Relaxed structures from a DFT study of the reaction SiCl3* + H* → SiCl2* + HCl(g) (elimination from an adsorbed fragment; the group's Cl leaves with the other site's H, and its Si atom bonds to that site) at two bonded surface atoms (Ge-SiCl3 and Ge-H) on otherwise H-covered Si(110)

They can include metastable forms, forms that only their symmetry keeps from distorting, and reference structures, such as a clean host or a free molecule. Many lattices were held, and may come from another functional. Learned potentials proposed many of the starting structures, and made any amorphous part.

A slab (3 Cl, 2 Ge, 23 H and 59 Si atoms), relaxed in r2SCAN+rVV10 with the first 24 atoms held:
87
Lattice="11.5311 0 0 0 10.8716 0 0 0 25" pbc="T T F"
H 0 0.499 6
H 3.844 0.499 6
H 7.687 0.499 6
H 1.922 3.578 6
H 5.766 3.578 6
H 9.609 3.578 6
H 0 5.934 6
H 3.844 5.934 6
H 7.687 5.934 6
H 1.922 9.014 6
H 5.766 9.014 6
H 9.609 9.014 6
Si 0 1.359 7.217
Si 3.844 1.359 7.217
Si 7.687 1.359 7.217
Si 1.922 2.718 7.217
Si 5.766 2.718 7.217
Si 9.609 2.718 7.217
Si 0 6.795 7.217
Si 3.844 6.795 7.217
Si 7.687 6.795 7.217
Si 1.922 8.154 7.217
Si 5.766 8.154 7.217
Si 9.609 8.154 7.217
Si 3.847 0.002 9.127
Si 7.683 0.001 9.128
Si 1.924 4.077 9.127
Si 5.765 4.071 9.148
Si 9.607 4.077 9.124
Si -0.001 5.429 9.124
Si 3.846 5.431 9.124
Si 7.685 5.431 9.122
Si 1.924 9.515 9.126
Si 5.765 9.512 9.13
Si 9.607 9.517 9.125
Si 0.001 10.87 9.125
Si 0.001 1.366 11.034
Si 3.849 1.36 11.047
Si 7.682 1.362 11.046
Si 1.925 2.716 11.043
Si 9.607 2.716 11.038
Si 3.845 6.791 11.037
Si 7.687 6.792 11.032
Si 11.528 6.788 11.038
Si 1.918 8.143 11.034
Si 5.767 8.147 11.046
Si 9.61 8.15 11.035
Si 5.766 2.726 11.094
Si 0.003 0.011 12.946
Si 1.913 9.513 12.94
Si 9.618 9.522 12.942
Si 3.848 10.841 12.935
Si 7.685 10.862 12.95
Si 1.92 4.073 12.962
Si 5.769 4.107 13.029
Si 9.61 4.07 12.956
Si 3.834 5.442 12.962
Si 7.701 5.445 12.954
Si 11.529 5.433 12.959
Si 5.771 9.487 12.977
Ge 3.804 1.312 14.898
Si 7.733 1.32 14.879
Si 11.527 1.362 14.865
Si 1.892 2.722 14.88
Si 9.616 2.704 14.867
Si 0.001 6.81 14.861
Si 3.814 6.814 14.859
Si 7.727 6.814 14.851
Si 5.771 8.112 14.895
Si 1.909 8.165 14.853
Si 9.627 8.17 14.851
Ge 5.794 2.706 15.002
H 3.724 5.914 16.043
H 7.825 5.91 16.03
H 3.781 0.374 16.114
H 7.759 0.406 16.056
H 11.528 0.486 16.075
H 1.887 3.601 16.086
H 9.619 3.584 16.072
H 11.529 5.949 16.082
H 1.905 9.037 16.065
H 5.773 8.99 16.105
H 9.627 9.039 16.067
Si 5.792 3.444 17.31
Cl 5.801 5.417 17.86
Cl 4.138 2.643 18.22
Cl 7.431 2.619 18.228

A slab (3 Cl, 2 Ge, 23 H and 59 Si atoms), relaxed in r2SCAN+rVV10 with the first 24 atoms held:
87
Lattice="11.5311 0 0 0 10.8716 0 0 0 25" pbc="T T F"
H 0 0.499 6
H 3.844 0.499 6
H 7.687 0.499 6
H 1.922 3.578 6
H 5.766 3.578 6
H 9.609 3.578 6
H 0 5.934 6
H 3.844 5.934 6
H 7.687 5.934 6
H 1.922 9.014 6
H 5.766 9.014 6
H 9.609 9.014 6
Si 0 1.359 7.217
Si 3.844 1.359 7.217
Si 7.687 1.359 7.217
Si 1.922 2.718 7.217
Si 5.766 2.718 7.217
Si 9.609 2.718 7.217
Si 0 6.795 7.217
Si 3.844 6.795 7.217
Si 7.687 6.795 7.217
Si 1.922 8.154 7.217
Si 5.766 8.154 7.217
Si 9.609 8.154 7.217
Si 3.846 0.003 9.128
Si 7.683 0.003 9.128
Si 1.923 4.078 9.125
Si 9.607 4.078 9.123
Si -0.001 5.429 9.121
Si 3.847 5.431 9.127
Si 7.684 5.431 9.126
Si 1.924 9.514 9.127
Si 5.764 9.514 9.126
Si 9.606 9.516 9.126
Si 0 10.87 9.126
Si 5.765 4.07 9.151
Si 0 1.367 11.036
Si 3.844 1.366 11.045
Si 7.687 1.368 11.043
Si 1.922 2.723 11.042
Si 9.608 2.723 11.039
Si 3.847 6.787 11.043
Si 7.684 6.789 11.039
Si 11.528 6.786 11.034
Si 1.919 8.138 11.033
Si 5.766 8.148 11.039
Si 9.609 8.143 11.033
Si 5.765 2.727 11.103
Si 1.91 9.5 12.941
Si 5.768 9.514 12.948
Si 9.618 9.505 12.943
Si 3.832 10.843 12.926
Si 0.001 10.869 12.941
Si 7.698 10.858 12.936
Si 1.918 4.082 12.96
Si 5.767 4.103 13.047
Si 9.607 4.08 12.958
Si 3.837 5.447 12.98
Si 11.528 5.439 12.958
Si 7.694 5.451 12.974
Ge 3.779 1.303 14.893
Si 7.749 1.303 14.867
Si 11.521 1.354 14.852
Si 1.877 2.722 14.866
Si 9.617 2.703 14.855
Si 3.838 6.841 14.866
Si 7.693 6.839 14.864
Si 11.529 6.806 14.867
Si 1.908 8.16 14.865
Si 5.766 8.171 14.867
Si 9.621 8.163 14.865
Ge 5.794 2.66 14.999
H 3.721 0.376 16.117
H 7.809 0.404 16.055
H 11.523 0.488 16.07
H 1.854 3.592 16.076
H 9.628 3.567 16.072
H 11.528 5.934 16.081
H 3.84 5.97 16.075
H 7.695 5.964 16.07
H 1.895 9.043 16.07
H 9.632 9.044 16.071
H 5.768 9.054 16.073
Si 5.774 3.155 17.345
Cl 4.095 4.087 18.05
Cl 7.391 4.15 18.106
Cl 5.795 1.298 18.222

A slab (3 Cl, 2 Ge, 23 H and 59 Si atoms), relaxed in r2SCAN+rVV10 with the first 24 atoms held:
87
Lattice="11.5311 0 0 0 10.8716 0 0 0 25" pbc="T T F"
H 0 0.499 6
H 3.844 0.499 6
H 7.687 0.499 6
H 1.922 3.578 6
H 5.766 3.578 6
H 9.609 3.578 6
H 0 5.934 6
H 3.844 5.934 6
H 7.687 5.934 6
H 1.922 9.014 6
H 5.766 9.014 6
H 9.609 9.014 6
Si 0 1.359 7.217
Si 3.844 1.359 7.217
Si 7.687 1.359 7.217
Si 1.922 2.718 7.217
Si 5.766 2.718 7.217
Si 9.609 2.718 7.217
Si 0 6.795 7.217
Si 3.844 6.795 7.217
Si 7.687 6.795 7.217
Si 1.922 8.154 7.217
Si 5.766 8.154 7.217
Si 9.609 8.154 7.217
Si 0.001 0.001 9.123
Si 7.681 0.003 9.121
Si 1.927 4.071 9.124
Si 5.762 4.067 9.144
Si 9.607 4.076 9.124
Si 0.002 5.423 9.119
Si 3.845 5.43 9.126
Si 7.683 5.43 9.127
Si 1.925 9.52 9.126
Si 5.761 9.518 9.127
Si 9.608 9.525 9.118
Si 3.845 0.012 9.152
Si 7.685 1.363 11.035
Si 11.53 1.358 11.039
Si 1.922 2.712 11.04
Si 9.608 2.717 11.039
Si 3.841 6.798 11.034
Si 7.693 6.812 11.026
Si 11.524 6.79 11.021
Si 1.913 8.142 11.026
Si 5.761 8.153 11.038
Si 9.617 8.155 11.017
Si 3.843 1.351 11.109
Si 5.764 2.725 11.092
Si 1.904 4.1 12.926
Si 11.516 5.451 12.946
Si 9.62 9.49 12.942
Si 7.701 10.838 12.914
Si 11.53 10.861 12.948
Si 9.604 4.083 12.952
Si 5.781 4.176 12.964
Si 3.823 5.465 12.967
Si 7.714 5.485 12.956
Si 1.896 9.468 12.959
Si 5.777 9.485 12.973
Si 3.826 10.789 13.004
Si 7.729 1.306 14.809
Si 11.522 1.364 14.845
Si 9.602 2.7 14.846
Si 1.862 2.761 14.828
Ge 3.765 1.336 14.931
Ge 5.837 2.743 14.85
Si 3.835 6.809 14.889
Si 7.699 6.815 14.89
Si 11.517 6.789 14.875
Si 1.902 8.13 14.884
Si 5.767 8.138 14.894
Si 9.617 8.156 14.875
H 7.75 0.425 16.008
H 1.803 3.648 16.023
H 0.008 0.508 16.067
H 9.575 3.547 16.076
H 3.84 5.909 16.081
H 7.71 5.908 16.078
H 11.5 5.898 16.074
H 1.887 9.03 16.075
H 5.758 9.037 16.089
H 9.638 9.05 16.071
Si 4.863 2.154 16.898
H 2.676 0.303 17.348
Cl 3.78 3.438 18.058
Cl 5.933 0.962 18.165
Cl 2.038 0.012 18.434

A slab (3 Cl, 2 Ge, 23 H and 59 Si atoms), relaxed in r2SCAN+rVV10 with the first 24 atoms held:
87
Lattice="11.5311 0 0 0 10.8716 0 0 0 25" pbc="T T F"
H 0 0.499 6
H 3.844 0.499 6
H 7.687 0.499 6
H 1.922 3.578 6
H 5.766 3.578 6
H 9.609 3.578 6
H 0 5.934 6
H 3.844 5.934 6
H 7.687 5.934 6
H 1.922 9.014 6
H 5.766 9.014 6
H 9.609 9.014 6
Si 0 1.359 7.217
Si 3.844 1.359 7.217
Si 7.687 1.359 7.217
Si 1.922 2.718 7.217
Si 5.766 2.718 7.217
Si 9.609 2.718 7.217
Si 0 6.795 7.217
Si 3.844 6.795 7.217
Si 7.687 6.795 7.217
Si 1.922 8.154 7.217
Si 5.766 8.154 7.217
Si 9.609 8.154 7.217
Si 3.847 0.004 9.127
Si 7.683 0.003 9.128
Si 1.923 4.079 9.125
Si 9.609 4.079 9.123
Si 0 5.43 9.122
Si 3.847 5.43 9.127
Si 7.685 5.43 9.126
Si 1.925 9.515 9.127
Si 5.765 9.514 9.126
Si 9.607 9.517 9.126
Si 0.001 10.87 9.126
Si 5.766 4.07 9.151
Si 0.001 1.367 11.036
Si 3.844 1.369 11.042
Si 7.688 1.369 11.043
Si 1.922 2.724 11.044
Si 9.61 2.723 11.038
Si 3.849 6.786 11.043
Si 7.685 6.787 11.041
Si 11.528 6.788 11.035
Si 1.92 8.137 11.031
Si 5.768 8.147 11.038
Si 9.609 8.143 11.032
Si 5.766 2.728 11.102
Si 1.911 9.5 12.937
Si 5.769 9.514 12.944
Si 9.619 9.504 12.943
Si 3.834 10.842 12.919
Si 0.002 10.868 12.94
Si 7.7 10.858 12.935
Si 1.919 4.084 12.963
Si 5.769 4.103 13.047
Si 9.611 4.079 12.957
Si 3.839 5.448 12.981
Si 7.696 5.449 12.977
Si 11.53 5.441 12.96
Ge 3.783 1.301 14.884
Si 7.753 1.302 14.867
Si 11.527 1.352 14.851
Si 1.883 2.722 14.867
Si 9.624 2.701 14.853
Si 3.838 6.844 14.865
Si 7.691 6.84 14.865
Si 11.529 6.808 14.87
Si 1.908 8.164 14.863
Si 5.766 8.174 14.865
Si 9.619 8.163 14.867
Ge 5.797 2.657 14.997
H 3.722 0.37 16.105
H 7.81 0.406 16.058
H 11.527 0.484 16.068
H 1.872 3.582 16.086
H 9.643 3.569 16.065
H 0.001 5.94 16.086
H 3.836 5.974 16.073
H 7.685 5.97 16.075
H 1.9 9.05 16.066
H 9.628 9.046 16.072
H 5.768 9.058 16.07
Si 5.808 3.147 17.344
Cl 7.491 4.053 18.075
Cl 4.199 4.164 18.088
Cl 5.749 1.289 18.219

A slab (3 Cl, 2 Ge, 23 H and 59 Si atoms), relaxed in r2SCAN+rVV10 with the first 24 atoms held:
87
Lattice="11.5311 0 0 0 10.8716 0 0 0 25" pbc="T T F"
H 0 0.499 6
H 3.844 0.499 6
H 7.687 0.499 6
H 1.922 3.578 6
H 5.766 3.578 6
H 9.609 3.578 6
H 0 5.934 6
H 3.844 5.934 6
H 7.687 5.934 6
H 1.922 9.014 6
H 5.766 9.014 6
H 9.609 9.014 6
Si 0 1.359 7.217
Si 3.844 1.359 7.217
Si 7.687 1.359 7.217
Si 1.922 2.718 7.217
Si 5.766 2.718 7.217
Si 9.609 2.718 7.217
Si 0 6.795 7.217
Si 3.844 6.795 7.217
Si 7.687 6.795 7.217
Si 1.922 8.154 7.217
Si 5.766 8.154 7.217
Si 9.609 8.154 7.217
Si 0.001 0.001 9.123
Si 7.681 0.002 9.121
Si 1.927 4.071 9.124
Si 5.763 4.067 9.145
Si 9.609 4.076 9.125
Si 0.003 5.425 9.12
Si 3.845 5.429 9.125
Si 7.685 5.429 9.127
Si 1.925 9.52 9.124
Si 5.761 9.518 9.126
Si 9.608 9.525 9.118
Si 3.846 0.011 9.151
Si 0 1.356 11.041
Si 7.686 1.362 11.034
Si 1.923 2.711 11.039
Si 9.61 2.715 11.039
Si 3.841 6.797 11.033
Si 7.694 6.809 11.026
Si 11.525 6.791 11.025
Si 1.914 8.143 11.025
Si 5.762 8.15 11.036
Si 9.617 8.154 11.018
Si 3.844 1.351 11.107
Si 5.765 2.724 11.092
Si 1.907 4.097 12.926
Si 11.517 5.445 12.946
Si 9.623 9.487 12.945
Si 7.703 10.833 12.911
Si 9.605 4.078 12.952
Si 5.78 4.174 12.964
Si 3.823 5.464 12.965
Si 7.715 5.481 12.956
Si 1.898 9.469 12.958
Si 5.777 9.483 12.969
Si 3.828 10.79 13.003
Si 0.001 10.861 12.952
Si 7.734 1.298 14.807
Si 9.606 2.693 14.847
Si 1.873 2.761 14.83
Ge 3.78 1.337 14.932
Si 0.001 1.366 14.851
Ge 5.85 2.744 14.856
Si 3.837 6.81 14.886
Si 7.699 6.811 14.887
Si 11.519 6.783 14.873
Si 1.901 8.127 14.881
Si 5.77 8.138 14.89
Si 9.618 8.149 14.877
H 7.749 0.414 16.004
H 1.811 3.654 16.019
H 0.022 0.512 16.076
H 9.566 3.542 16.075
H 3.845 5.906 16.076
H 7.7 5.905 16.075
H 11.509 5.9 16.077
H 1.88 9.024 16.073
H 5.768 9.037 16.085
H 9.636 9.04 16.076
Si 4.876 2.152 16.904
H 2.783 0.243 17.316
Cl 3.788 3.428 18.068
Cl 5.956 0.962 18.165
Cl 2.191 10.763 18.411

A slab (2 Cl, 2 Ge, 22 H and 59 Si atoms), relaxed in r2SCAN+rVV10 with the first 24 atoms held:
85
Lattice="11.5311 0 0 0 10.8716 0 0 0 25" pbc="T T F"
H 0 0.499 6
H 3.844 0.499 6
H 7.687 0.499 6
H 1.922 3.578 6
H 5.766 3.578 6
H 9.609 3.578 6
H 0 5.934 6
H 3.844 5.934 6
H 7.687 5.934 6
H 1.922 9.014 6
H 5.766 9.014 6
H 9.609 9.014 6
Si 0 1.359 7.217
Si 3.844 1.359 7.217
Si 7.687 1.359 7.217
Si 1.922 2.718 7.217
Si 5.766 2.718 7.217
Si 9.609 2.718 7.217
Si 0 6.795 7.217
Si 3.844 6.795 7.217
Si 7.687 6.795 7.217
Si 1.922 8.154 7.217
Si 5.766 8.154 7.217
Si 9.609 8.154 7.217
Si 0.002 0.001 9.124
Si 3.847 0.01 9.148
Si 7.682 0.004 9.122
Si 1.927 4.072 9.122
Si 5.762 4.066 9.147
Si 9.606 4.075 9.124
Si 0 5.422 9.118
Si 3.846 5.429 9.126
Si 7.683 5.429 9.127
Si 1.925 9.519 9.126
Si 5.762 9.518 9.126
Si 9.609 9.525 9.118
Si 0 1.358 11.041
Si 7.685 1.363 11.037
Si 1.923 2.712 11.036
Si 9.609 2.717 11.041
Si 3.843 6.796 11.035
Si 7.695 6.81 11.027
Si 11.522 6.79 11.019
Si 1.912 8.137 11.024
Si 5.764 8.15 11.036
Si 9.616 8.156 11.019
Si 3.844 1.351 11.101
Si 5.765 2.726 11.099
Si 1.908 4.102 12.921
Si 11.52 5.451 12.944
Si 9.619 9.494 12.944
Si 7.7 10.843 12.92
Si 9.607 4.084 12.953
Si 5.784 4.169 12.981
Si 3.829 5.463 12.967
Si 7.714 5.483 12.958
Si 1.894 9.464 12.955
Si 5.779 9.484 12.968
Si 3.824 10.779 12.984
Si 0 10.861 12.952
Si 7.726 1.315 14.816
Si 11.528 1.373 14.846
Si 9.604 2.702 14.847
Si 1.874 2.76 14.819
Ge 3.769 1.326 14.895
Ge 5.827 2.744 14.883
Si 3.838 6.809 14.888
Si 7.7 6.814 14.889
Si 11.521 6.79 14.873
Si 1.907 8.131 14.885
Si 5.77 8.139 14.891
Si 9.618 8.154 14.873
H 7.762 0.43 16.012
H 1.834 3.648 16.013
H 0.023 0.522 16.074
H 9.579 3.551 16.077
H 3.842 5.91 16.082
H 7.708 5.909 16.079
H 11.502 5.9 16.073
H 1.896 9.036 16.075
H 5.765 9.039 16.085
H 9.638 9.047 16.071
Si 4.805 2.045 16.897
Cl 5.887 0.82 18.13
Cl 3.72 3.278 18.121
